Relaxed structures from a DFT study of one Zn atom on free-standing monolayer h-BN with a single B vacancy

They can include metastable forms and reference structures, such as a clean host or a free molecule. Learned potentials proposed many of the starting structures, and made any amorphous part.

A slab (B35N36Zn, net moment 1 μB), relaxed in r2SCAN+rVV10:
72
Lattice="14.9964 0 0 -7.4982 12.9873 0 0 0 14" pbc="T T F"
N 1.243 7.935 6.119
B -0.007 8.657 6.137
N -0.008 10.101 6.137
B 7.503 0.003 6.223
N -0.004 5.773 6.232
N 2.503 5.779 6.177
N 5.004 5.777 6.233
B -1.255 6.493 6.23
B 1.248 6.494 6.166
B 3.753 6.497 6.186
N -1.257 7.936 6.176
N 3.746 7.934 6.185
B -2.505 8.657 6.237
B 2.495 8.657 6.159
N -2.506 10.103 6.248
N 2.488 10.097 6.207
B -1.253 10.825 6.191
B 1.244 10.823 6.177
N -1.244 12.268 6.214
N 1.247 12.266 6.219
B 5.018 0.007 6.322
N 5.006 1.449 6.329
N 7.506 1.446 6.266
B 6.257 2.17 6.28
B 8.76 2.163 6.34
N 3.757 3.613 6.313
N 6.256 3.612 6.278
N 8.754 3.607 6.348
B 2.513 4.346 6.295
B 5.007 4.334 6.263
B 7.505 4.332 6.31
N -2.503 5.772 6.301
N 7.501 5.775 6.331
B 6.252 6.501 6.311
B 11.245 6.492 6.316
N -3.752 7.935 6.304
B 4.989 8.651 6.338
N 10.006 1.44 6.433
B 3.754 2.171 6.417
N 1.269 3.643 6.434
B -0.001 4.34 6.398
B 10.004 4.323 6.382
B 12.493 4.332 6.422
N 9.998 5.771 6.352
B 8.747 6.497 6.369
N 6.247 7.941 6.397
N 8.741 7.943 6.445
B 9.996 8.65 6.417
B -3.746 10.821 6.406
B 3.728 10.812 6.403
N -3.718 12.27 6.448
B 2.492 12.982 6.37
N -1.255 3.624 6.515
N 11.253 3.597 6.465
B 7.488 8.673 6.542
N -4.993 10.088 6.509
N 4.968 10.073 6.487
N 3.715 12.253 6.506
N 2.514 1.458 6.642
B 11.264 2.147 6.574
B 2.563 0.007 6.724
B 1.28 2.236 6.75
N 12.501 1.424 6.845
B -1.254 2.206 6.845
N 7.478 10.104 6.804
B 8.764 10.789 6.8
B 6.155 10.777 6.927
B 4.925 12.927 6.946
N -6.035 12.178 7.121
N 0.044 1.693 7.185
N 5.969 12.089 7.429
Zn 7.485 12.984 7.88

A slab (B35N36Zn, net moment 1 μB), relaxed in r2SCAN+rVV10:
72
Lattice="14.9964 0 0 -7.4982 12.9873 0 0 0 14" pbc="T T F"
N -1.251 7.942 6.121
N 1.25 7.943 6.135
B 0 8.663 6.137
N -2.502 5.775 6.188
N -0.001 5.783 6.207
N 2.498 5.774 6.217
N 9.997 5.764 6.236
B -1.252 6.497 6.161
B 1.25 6.497 6.176
B 3.747 6.487 6.22
B 11.246 6.488 6.189
N -3.747 7.929 6.179
N 3.745 7.929 6.209
B -2.501 8.659 6.167
B 2.5 8.659 6.187
N -2.5 10.103 6.233
N 0 10.107 6.175
N 2.5 10.105 6.244
B -1.25 10.827 6.23
B 1.248 10.828 6.235
B 7.496 0.003 6.316
N 6.243 3.602 6.348
N 8.747 3.603 6.334
B -2.503 4.34 6.34
B 4.99 4.319 6.339
B 7.495 4.321 6.311
B 10 4.321 6.314
N 4.995 5.763 6.264
N 7.496 5.763 6.278
B 6.246 6.483 6.278
B 8.746 6.483 6.264
N 6.248 7.927 6.324
N 8.747 7.926 6.311
B 4.993 8.637 6.316
B 10.003 8.637 6.294
N -1.251 12.268 6.301
N 1.247 12.269 6.302
B 5.001 0.001 6.421
B 9.989 0.004 6.415
N 7.495 1.443 6.353
N 10.004 1.445 6.445
B 6.238 2.161 6.382
B 8.75 2.163 6.371
N 3.74 3.602 6.431
N 11.249 3.606 6.4
B 2.496 4.337 6.368
B -0.002 4.352 6.404
B 7.498 8.649 6.412
N -4.981 10.067 6.43
N 4.983 10.071 6.44
B -3.742 10.818 6.396
B 3.743 10.82 6.401
N 4.985 1.442 6.463
B 11.263 2.165 6.544
N -1.261 3.647 6.488
N 1.253 3.643 6.505
N -3.735 12.262 6.512
N 3.732 12.266 6.505
B 3.724 2.159 6.572
N 7.501 10.08 6.633
B -6.206 10.76 6.74
B 6.219 10.763 6.717
B 12.458 0.001 6.798
N 2.479 1.449 6.841
N 12.508 1.458 6.805
B -4.963 12.972 6.837
B -1.244 2.267 6.928
B 1.232 2.259 6.944
N 6.063 12.122 7.117
N -6.059 12.104 7.172
N -0.013 1.772 7.428
Zn 0 0.011 7.879
